Relaxed structures: P4/nmm BiOCl(001) on Cmc21 Bi2SiO5(100)

2 cells of BiOCl(001) on 1 of Bi2SiO5(100), with [1-10] along [001]; the film is strained by −0.7% and −3.5% in the plane and +3.3% along its normal. The learned potential PET-MAD placed the film on the substrate, for up to three pairs of terminations. DFT then relaxed up to 6 Å on each side of the interface, with the rest of the substrate held and the rest of the film rigid, and the same atoms of each slab alone.

The interface (24 Bi, 12 Cl, 42 O and 6 Si atoms), relaxed in r2SCAN+rVV10:
84
Lattice="5.3101 0 0 0 5.467 0 0 0 60.48" pbc="T T F"
O 4.332 0.545 7.898
O 1.677 4.925 7.898
Bi 2.576 0.997 8.887
Bi 5.229 4.471 8.885
O 0.497 0.622 10.322
O 3.154 4.851 10.325
O 4.14 2.574 11.229
O 1.484 2.9 11.229
Si 0.269 1.761 11.441
Si 2.924 3.71 11.441
O 0.339 1.185 12.947
O 2.995 4.289 12.944
Bi 2.676 1.211 13.959
Bi 0.021 4.256 13.959
O 4.106 0.052 15.242
O 1.451 5.415 15.242
O 1.451 2.681 15.254
O 4.106 2.786 15.254
Bi 0.021 1.523 16.537
Bi 2.676 3.944 16.537
O 3.047 1.783 17.642
O 0.392 3.684 17.642
O 1.522 0.13 19.032
Si 2.939 0.979 19.032
Si 0.284 4.488 19.032
O 4.177 5.337 19.032
O 3.047 1.783 20.421
O 0.392 3.684 20.421
Bi 0.021 1.523 21.527
Bi 2.676 3.944 21.527
O 4.106 0.052 22.821
O 1.451 2.681 22.809
O 4.106 2.786 22.809
O 1.451 5.415 22.821
Bi 2.676 1.211 24.104
Bi 0.021 4.256 24.104
O 0.324 1.223 25.1
O 2.98 4.245 25.099
Si 0.32 1.758 26.621
Si 2.975 3.711 26.62
O 1.754 2.584 26.868
O 4.409 2.885 26.869
O 0.065 0.577 27.688
O 2.719 4.894 27.685
Bi 3.367 1.001 29.162
Bi 0.712 4.464 29.162
O 1.509 0.674 30.074
O 4.163 4.788 30.07
Cl 4.097 1.514 32.108
Cl 1.442 3.939 32.106
Bi 1.441 1.358 33.44
Bi 4.096 4.095 33.441
O 0.11 2.725 34.719
O 2.765 2.727 34.719
O 0.111 5.46 34.734
O 2.766 5.46 34.734
Bi 4.093 1.357 36.007
Bi 1.438 4.095 36.007
Cl 1.437 1.359 37.386
Cl 4.092 4.093 37.386
Cl 4.091 1.362 39.652
Cl 1.436 4.095 39.652
Bi 1.433 1.362 41.028
Bi 4.088 4.095 41.028
O 0.105 2.727 42.317
O 2.762 2.725 42.315
O 0.107 5.459 42.315
O 2.76 5.461 42.317
Bi 4.093 1.361 43.605
Bi 1.438 4.094 43.605
Cl 1.437 1.359 44.98
Cl 4.092 4.093 44.98
Cl 4.091 1.362 47.246
Cl 1.436 4.095 47.246
Bi 1.433 1.369 48.627
Bi 4.088 4.102 48.627
O 2.764 0.001 49.907
O 0.108 2.734 49.907
O 2.763 2.733 49.908
O 0.108 5.466 49.908
Bi 4.094 1.366 51.191
Bi 1.439 4.1 51.191
Cl 1.442 1.365 52.604
Cl 4.097 4.099 52.604

The strained slab of P4/nmm BiOCl(001) alone (12 Bi, 12 Cl and 12 O atoms), relaxed in r2SCAN+rVV10:
36
Lattice="5.3101 0 0 0 5.467 0 0 0 33.6" pbc="T T F"
Cl 4.091 1.359 6.51
Cl 1.436 4.094 6.514
Bi 1.436 1.359 7.925
Bi 4.091 4.093 7.925
O 0.107 2.725 9.21
O 2.763 2.725 9.209
O 0.107 5.459 9.211
O 2.762 5.459 9.21
Bi 4.089 1.361 10.49
Bi 1.435 4.095 10.491
Cl 1.439 1.356 11.872
Cl 4.094 4.089 11.872
Cl 4.093 1.358 14.137
Cl 1.438 4.092 14.137
Bi 1.435 1.358 15.513
Bi 4.09 4.092 15.513
O 0.107 2.724 16.803
O 2.763 2.722 16.801
O 0.108 5.455 16.801
O 2.762 5.457 16.803
Bi 4.095 1.357 18.09
Bi 1.439 4.09 18.09
Cl 1.439 1.356 19.466
Cl 4.094 4.089 19.466
Cl 4.093 1.358 21.732
Cl 1.438 4.092 21.732
Bi 1.435 1.365 23.113
Bi 4.09 4.099 23.113
O 0.11 2.73 24.393
O 2.765 2.729 24.394
O 0.11 5.463 24.394
O 2.765 5.464 24.393
Bi 4.096 1.363 25.676
Bi 1.44 4.096 25.676
Cl 1.444 1.361 27.09
Cl 4.099 4.095 27.09
